Relaxed structures from a DFT study of interstitial Cl in amorphous Ga-Zn oxide (Ga:Zn = 5:1)

They can include metastable forms and reference structures, such as a clean host or a free molecule. Learned potentials proposed many of the starting structures, and made any amorphous part.

A periodic cell (ClGa60O102Zn12, charge -1), relaxed in r2SCAN:
175
Lattice="12.803 0 0 0 12.803 0 0 0 12.803" pbc="T T T"
O 0.446 2.113 0.059
O 2.345 8.207 0.098
Zn 11.698 10.661 0.058
Ga 9.523 3.148 0.291
Ga 2.374 10.003 0.252
O 10.097 1.432 0.359
Ga 3.841 7.241 0.436
O 7.461 6.336 0.529
O 8.988 11.801 0.55
O 5.336 0.261 0.572
Ga 2.162 2.166 0.802
O 11.016 4.18 0.8
Ga 6.811 8.008 0.879
O 10.37 9.375 0.851
Ga 7.157 12.493 0.911
O 12.546 7.48 1.024
Ga 5.847 2.122 1.202
O 5.483 4.273 1.161
O 11.922 12.267 1.253
O 2.289 0.342 1.368
O 3.853 10.531 1.394
O 1.075 10.505 1.485
O 8.304 3.644 1.602
Zn 1.039 6.122 1.616
O 5.107 7.998 1.639
Ga 3.994 12.368 1.6
Ga 7.074 5.045 1.732
Ga 8.697 10.151 1.695
Ga 10.148 12.779 1.73
O 3.007 6.149 1.891
O 7.341 1.3 2.019
O 4.316 2.233 2.198
O 1.896 3.324 2.21
Ga 11.246 8.246 2.21
O 6.937 11.175 2.196
Ga 0.744 12.335 2.212
Zn 3.742 4.186 2.308
O 7.83 8.594 2.323
Ga 10.955 5.017 2.468
O 10.17 6.667 2.467
Ga 4.479 9.309 2.796
O 9.67 11.312 2.831
Ga 8.68 2.424 3.022
O 12.703 5.293 2.963
Ga 1.264 9.579 3.117
O 0.111 1.085 3.18
O 10.043 1.151 3.15
O 7.411 5.857 3.297
O 4.631 12.592 3.319
O 2.813 8.639 3.373
Ga 8.778 7.47 3.466
O 12.634 8.557 3.514
O 10.127 3.844 3.558
O 10.052 8.89 3.648
Ga 1.234 2.469 3.698
Ga 3.421 6.678 3.67
O 1.201 11.349 3.815
Ga 6.24 11.642 3.848
Ga 4.378 1.5 3.894
O 4.406 5.031 3.924
O 4.943 7.663 4.273
O 5.195 10.153 4.297
Ga 11.362 0.87 4.462
Ga 9.832 10.574 4.493
O 2.821 2.18 4.618
Ga 6.39 6.551 4.63
Ga 0.375 5.165 4.717
O 8.215 2.712 4.798
O 2 6.101 4.791
O 5.469 2.534 4.944
O 6.643 0.086 5.128
O 0.477 3.386 5.109
O 7.933 7.487 5.123
O 8.073 10.676 5.209
Ga 9.817 3.56 5.342
Zn 12.26 7.952 5.33
O 10.816 11.989 5.29
Ga 1.405 12.206 5.405
Ga 4.805 4.191 5.526
O 0.051 0.619 5.699
O 3.033 0.018 5.834
O 10.92 2.156 5.772
O 12.072 6.063 5.836
Ga 4.606 9.014 5.764
Ga 6.997 1.834 5.876
O 5.899 5.571 6.108
Zn 7.913 9.001 6.225
O 1.124 8.362 6.305
Ga 2.211 6.878 6.447
Cl 10.662 9.167 6.365
Ga 3.052 1.99 6.517
O 9.68 4.839 6.593
O 3.9 7.471 6.628
Ga 7.442 11.869 6.559
Ga 12.603 2.336 6.688
O 3.42 10.204 6.665
O 3.588 3.807 6.84
O 0.667 11.207 6.819
Ga 11.755 12.048 6.915
O 6.054 8.656 6.994
O 8.091 0.704 7.117
Ga 4.025 12.071 7.179
O 6.667 3.11 7.275
Ga 1.735 9.779 7.274
O 5.73 11.41 7.299
O 4.47 1.19 7.482
O 1.509 1.835 7.506
Ga 11.312 5.363 7.483
Ga 5.517 6.785 7.537
Zn 8.084 4.489 7.742
O 12.261 3.766 7.86
O 7.963 10.465 7.891
O 1.798 6.055 8.001
O 12.067 0.693 8.202
O 7.206 6.167 8.267
O 11.965 6.977 8.442
O 10.844 11.194 8.361
Ga 5.493 2.351 8.484
Ga 6.164 10.007 8.476
Zn 3.264 4.737 8.578
O 9.466 8.271 8.722
O 2.84 12.002 8.694
Ga 1.253 0.392 8.764
Ga 8.389 1.337 8.827
O 9.082 3.009 8.78
Ga 9.473 10.113 8.9
O 4.444 6.328 8.995
Ga 0.865 7.282 8.98
O 1.41 9.123 9.002
O 10.2 5.391 9.166
Ga 7.915 7.441 9.314
O 6.667 1.354 9.528
Zn 0.413 3.22 9.464
O 6.51 8.55 9.619
O 4.406 3.258 9.659
Ga 10.594 7.103 9.747
Ga 11.32 12.468 9.657
O 0.365 11.864 9.766
O 9.494 0.343 9.898
O 5.334 10.775 10.041
Ga 10.106 3.791 10.06
O 2.013 4.174 10.068
O 1.46 1.594 10.153
Ga 3.826 11.778 10.273
Ga 1.132 10.364 10.37
Ga 3.076 2.32 10.565
Ga 5.075 6.56 10.663
O 9.182 10.364 10.693
O 4.2 0.683 10.793
O 11.744 3.361 10.825
O 1.052 6.935 10.79
O 8.755 7.053 10.894
O 6.133 5.117 11.066
Ga 5.998 0.957 11.213
O 11.198 7.914 11.236
Zn 6.187 9.543 11.313
Ga 1.973 5.424 11.371
O 2.663 10.842 11.381
Ga 9.099 12.086 11.438
O 9.002 3.901 11.54
O 11.131 12.149 11.515
Zn 7.936 5.495 11.646
O 7.295 12.608 11.804
O 3.724 5.721 11.933
O 5.158 7.893 11.907
Zn 9.417 8.731 11.897
O 0.302 9.727 11.861
Ga 5.006 4.048 12.083
Ga 0.043 7.886 12.082
O 6.12 2.514 12.204
O 3.323 2.933 12.336
Zn 11.9 0.839 12.505
Ga 12.438 3.734 12.522
O 7.548 9.366 12.67
O 0.888 5.018 12.762

A periodic cell (ClGa60O102Zn12, charge -1), relaxed in HSE06:
175
Lattice="12.803 0 0 0 12.803 0 0 0 12.803" pbc="T T T"
Zn 11.692 10.673 0.049
O 0.444 2.125 0.057
O 2.35 8.221 0.106
Ga 9.522 3.16 0.304
Ga 2.388 10.009 0.258
O 10.096 1.446 0.37
Ga 3.837 7.247 0.432
O 7.444 6.335 0.528
O 5.349 0.25 0.588
O 8.998 11.8 0.552
Ga 2.154 2.166 0.796
O 11.015 4.183 0.814
Ga 6.82 8.014 0.883
O 10.373 9.38 0.855
Ga 7.171 12.488 0.916
O 12.544 7.49 1.024
Ga 5.857 2.101 1.206
O 5.484 4.273 1.169
O 11.929 12.277 1.249
O 2.295 0.349 1.37
O 3.853 10.542 1.401
O 1.084 10.514 1.48
O 8.3 3.642 1.612
Zn 1.035 6.128 1.614
O 5.109 8.02 1.618
Ga 3.997 12.375 1.608
Ga 7.074 5.045 1.732
Ga 8.728 10.159 1.714
Ga 10.156 12.79 1.729
O 3.008 6.159 1.894
O 7.357 1.298 2.014
O 4.34 2.23 2.206
O 1.913 3.309 2.214
Ga 11.247 8.252 2.212
O 6.961 11.184 2.21
Ga 0.749 12.338 2.209
Zn 3.75 4.183 2.314
O 7.848 8.602 2.307
Ga 10.959 5.023 2.48
O 10.18 6.675 2.489
Ga 4.469 9.307 2.794
O 9.689 11.329 2.836
Ga 8.688 2.42 3.026
O 12.705 5.294 2.971
O 10.06 1.16 3.148
Ga 1.261 9.586 3.109
O 0.124 1.08 3.19
O 7.397 5.874 3.285
O 4.633 12.595 3.325
O 2.806 8.646 3.368
Ga 8.779 7.482 3.462
O 12.63 8.572 3.514
O 10.118 3.855 3.562
O 10.043 8.911 3.639
Ga 1.249 2.461 3.701
Ga 3.416 6.677 3.671
O 1.199 11.352 3.808
Ga 6.235 11.642 3.848
Ga 4.391 1.503 3.897
O 4.389 5.029 3.934
O 4.935 7.663 4.261
O 5.196 10.148 4.289
Ga 11.371 0.869 4.464
Ga 9.835 10.589 4.497
O 2.83 2.158 4.62
Ga 6.384 6.558 4.624
Ga 0.385 5.166 4.721
O 8.229 2.697 4.801
O 1.999 6.115 4.8
O 5.477 2.538 4.945
O 6.648 0.083 5.125
O 0.499 3.388 5.103
O 7.925 7.493 5.106
O 8.086 10.685 5.221
Ga 9.823 3.554 5.341
Zn 12.269 7.953 5.337
O 10.826 11.992 5.295
Ga 1.401 12.201 5.4
Ga 4.806 4.189 5.526
O 0.055 0.617 5.701
O 3.024 0.004 5.839
O 10.942 2.165 5.761
O 12.08 6.057 5.838
Ga 4.608 9.019 5.763
Ga 7.001 1.831 5.874
O 5.893 5.577 6.097
Zn 7.91 9.005 6.214
O 1.127 8.364 6.318
Cl 10.647 9.162 6.358
Ga 3.055 1.979 6.517
Ga 2.219 6.89 6.454
O 9.692 4.82 6.6
O 3.909 7.474 6.62
Ga 7.436 11.871 6.561
Ga 12.621 2.341 6.677
O 3.419 10.198 6.671
O 3.589 3.795 6.832
O 0.664 11.199 6.808
Ga 11.762 12.047 6.918
O 6.056 8.659 6.984
O 8.079 0.704 7.123
Ga 4.02 12.065 7.18
O 6.669 3.1 7.276
Ga 1.734 9.782 7.28
O 5.725 11.406 7.292
O 4.476 1.18 7.466
O 1.511 1.823 7.5
Ga 11.322 5.355 7.485
Ga 5.521 6.787 7.532
Zn 8.088 4.484 7.746
O 12.276 3.762 7.854
O 7.958 10.478 7.899
O 1.807 6.077 8.007
O 12.071 0.679 8.206
O 7.208 6.171 8.255
O 11.966 6.971 8.449
O 10.846 11.185 8.354
Ga 5.491 2.337 8.474
Ga 6.164 10.014 8.472
Zn 3.257 4.726 8.572
O 9.465 8.277 8.724
O 2.842 12.01 8.697
Ga 1.25 0.391 8.767
Ga 8.385 1.335 8.83
O 9.071 3.007 8.809
Ga 9.468 10.118 8.897
O 4.454 6.311 8.983
Ga 0.862 7.287 8.986
O 1.407 9.127 9.004
O 10.215 5.383 9.168
Ga 7.91 7.447 9.299
O 6.664 1.355 9.531
Zn 0.41 3.221 9.475
O 4.389 3.233 9.632
O 6.511 8.555 9.595
Ga 10.585 7.1 9.74
Ga 11.318 12.455 9.651
O 0.366 11.858 9.763
O 9.489 0.327 9.885
O 5.32 10.767 10.033
O 1.469 1.596 10.146
Ga 10.1 3.798 10.075
O 2.008 4.182 10.072
Ga 3.821 11.773 10.274
Ga 1.128 10.361 10.375
Ga 3.084 2.308 10.565
Ga 5.041 6.526 10.663
O 9.199 10.369 10.69
O 4.208 0.67 10.804
O 11.738 3.369 10.834
O 1.041 6.943 10.796
O 8.74 7.043 10.872
O 6.105 5.098 11.077
Ga 6.005 0.957 11.215
O 11.173 7.886 11.244
Zn 6.154 9.506 11.298
Ga 1.958 5.428 11.37
O 2.655 10.84 11.383
Ga 9.1 12.084 11.434
O 11.129 12.166 11.508
O 9.007 3.917 11.557
Zn 7.912 5.499 11.639
O 0.276 9.721 11.846
O 7.308 12.624 11.815
O 3.704 5.714 11.941
O 5.124 7.874 11.879
Zn 9.397 8.728 11.889
Ga 4.995 4.041 12.114
Ga 0.017 7.888 12.079
O 6.106 2.506 12.215
O 3.322 2.924 12.333
Zn 11.891 0.851 12.51
Ga 12.429 3.742 12.528
O 7.531 9.348 12.644
O 0.877 5.023 12.759

A periodic cell (Ga60O102Zn12), relaxed in r2SCAN:
174
Lattice="12.803 0 0 0 12.803 0 0 0 12.803" pbc="T T T"
O 2.415 8.179 0.041
O 0.424 2.08 0.077
Zn 11.809 10.627 0.111
Ga 9.555 3.12 0.276
Ga 2.381 9.966 0.278
O 10.108 1.403 0.415
Ga 3.912 7.217 0.395
O 5.355 0.218 0.596
O 7.609 6.34 0.566
O 9.041 11.751 0.639
Ga 2.151 2.16 0.792
O 11.042 4.204 0.774
O 12.65 7.319 0.934
Ga 6.857 7.986 0.903
O 10.445 9.286 0.857
O 5.489 4.226 1.028
Ga 7.169 12.466 0.968
Ga 5.834 2.094 1.173
O 11.946 12.248 1.295
O 2.303 0.344 1.407
O 3.841 10.515 1.421
O 1.049 10.482 1.491
O 8.335 3.612 1.583
Ga 7.057 4.963 1.613
Zn 1.135 5.92 1.555
O 5.153 8.011 1.646
Ga 4.004 12.349 1.639
Ga 8.707 10.115 1.686
O 3.071 6.119 1.838
Ga 10.193 12.672 1.812
O 7.337 1.282 2.029
Ga 11.396 8.12 2.003
O 4.366 2.236 2.246
O 1.925 3.353 2.188
Ga 0.766 12.354 2.245
Zn 3.821 4.175 2.251
O 7.029 11.149 2.265
O 8.008 8.518 2.371
Ga 10.987 4.984 2.459
O 10.265 6.735 2.667
Ga 4.415 9.281 2.819
O 12.716 5.308 2.936
O 9.87 11.01 2.901
Ga 8.659 2.365 3.005
O 9.984 1.029 3.213
O 0.12 1.136 3.189
O 7.297 5.748 3.241
Ga 1.145 9.575 3.154
O 2.702 8.615 3.318
O 4.671 12.573 3.339
Ga 8.621 7.136 3.406
O 10.117 3.83 3.529
O 12.358 8.713 3.482
Ga 3.367 6.673 3.627
Ga 1.267 2.53 3.697
O 1.179 11.36 3.843
Ga 4.403 1.475 3.936
O 4.407 5.046 3.913
Ga 6.293 11.589 3.931
O 4.862 7.671 4.233
O 5.15 10.144 4.302
Ga 11.393 0.925 4.477
O 2.831 2.197 4.64
Ga 6.249 6.498 4.582
Ga 0.312 5.274 4.719
Ga 9.785 10.727 4.69
O 8.208 2.696 4.783
O 1.959 6.149 4.755
O 5.446 2.548 5.004
O 7.845 7.407 5.039
O 0.495 3.483 5.086
O 6.542 0.125 5.191
O 7.932 10.754 5.157
Ga 9.789 3.571 5.325
O 10.779 12.112 5.4
Ga 1.425 12.254 5.416
Ga 4.738 4.189 5.527
Zn 11.849 8.159 5.46
O 10.166 9.13 5.505
O 0.076 0.682 5.708
O 10.952 2.224 5.755
O 11.967 6.174 5.792
Ga 4.611 9.056 5.791
O 3.053 0.063 5.875
Ga 6.992 1.85 5.904
O 5.82 5.578 6.107
Zn 8.183 8.936 6.13
O 0.944 8.485 6.199
Ga 2.112 7.046 6.35
Ga 3.051 1.994 6.565
Ga 12.652 2.439 6.63
O 9.649 4.846 6.574
O 3.831 7.545 6.614
O 3.374 10.241 6.648
Ga 7.377 11.889 6.597
O 0.675 11.291 6.847
O 3.574 3.808 6.885
O 6.085 8.64 6.967
Ga 11.774 12.129 6.963
O 8.117 0.7 7.114
Ga 1.685 9.811 7.242
Ga 4.002 12.078 7.234
O 6.673 3.097 7.332
O 5.696 11.399 7.344
Ga 11.291 5.394 7.443
O 1.483 1.866 7.537
Ga 5.512 6.816 7.512
O 4.416 1.22 7.626
O 12.284 3.828 7.826
Zn 8.089 4.465 7.763
O 1.751 6.136 7.877
O 7.979 10.474 7.851
O 7.209 6.156 8.224
O 12.06 0.676 8.284
O 10.914 11.085 8.323
O 11.95 7.033 8.38
Zn 3.195 4.87 8.477
Ga 6.196 9.967 8.456
Ga 5.537 2.341 8.574
O 9.498 8.271 8.557
O 2.826 11.975 8.738
Ga 1.238 0.382 8.796
Ga 8.443 1.295 8.831
O 9.118 2.976 8.785
Ga 0.849 7.296 8.944
Ga 9.475 10.104 8.859
O 4.461 6.345 8.979
O 1.399 9.127 8.967
O 10.215 5.397 9.135
Ga 7.958 7.438 9.219
Zn 0.473 3.216 9.408
O 6.723 1.272 9.54
O 6.567 8.533 9.615
Ga 10.605 7.123 9.698
Ga 11.335 12.369 9.683
O 0.378 11.846 9.826
O 9.513 0.24 9.891
O 4.569 3.223 9.909
Ga 10.155 3.791 10.031
O 2.095 4.171 9.952
O 5.383 10.733 10.056
O 1.496 1.588 10.168
Ga 3.861 11.714 10.289
Ga 1.179 10.342 10.37
Ga 3.132 2.229 10.59
Ga 5.152 6.547 10.639
O 1.104 6.883 10.724
O 9.191 10.307 10.672
O 4.252 0.611 10.812
O 11.796 3.356 10.773
O 8.813 7.098 10.814
O 6.259 5.139 11.032
Ga 6.057 0.857 11.219
O 11.256 7.881 11.204
Ga 2.06 5.379 11.295
Zn 6.285 9.524 11.319
O 2.69 10.803 11.401
O 9.075 3.92 11.532
Ga 9.133 12.019 11.469
Zn 8.041 5.54 11.627
O 11.131 12.076 11.56
Ga 5.098 3.928 11.845
O 3.795 5.709 11.858
O 5.299 7.845 11.934
Zn 9.487 8.711 11.873
O 0.354 9.675 11.862
O 7.341 12.511 11.862
Ga 0.129 7.83 12.009
O 6.208 2.427 12.185
O 3.339 2.868 12.341
Zn 11.879 0.803 12.533
Ga 12.454 3.705 12.474
O 0.968 4.93 12.672
O 7.629 9.361 12.745
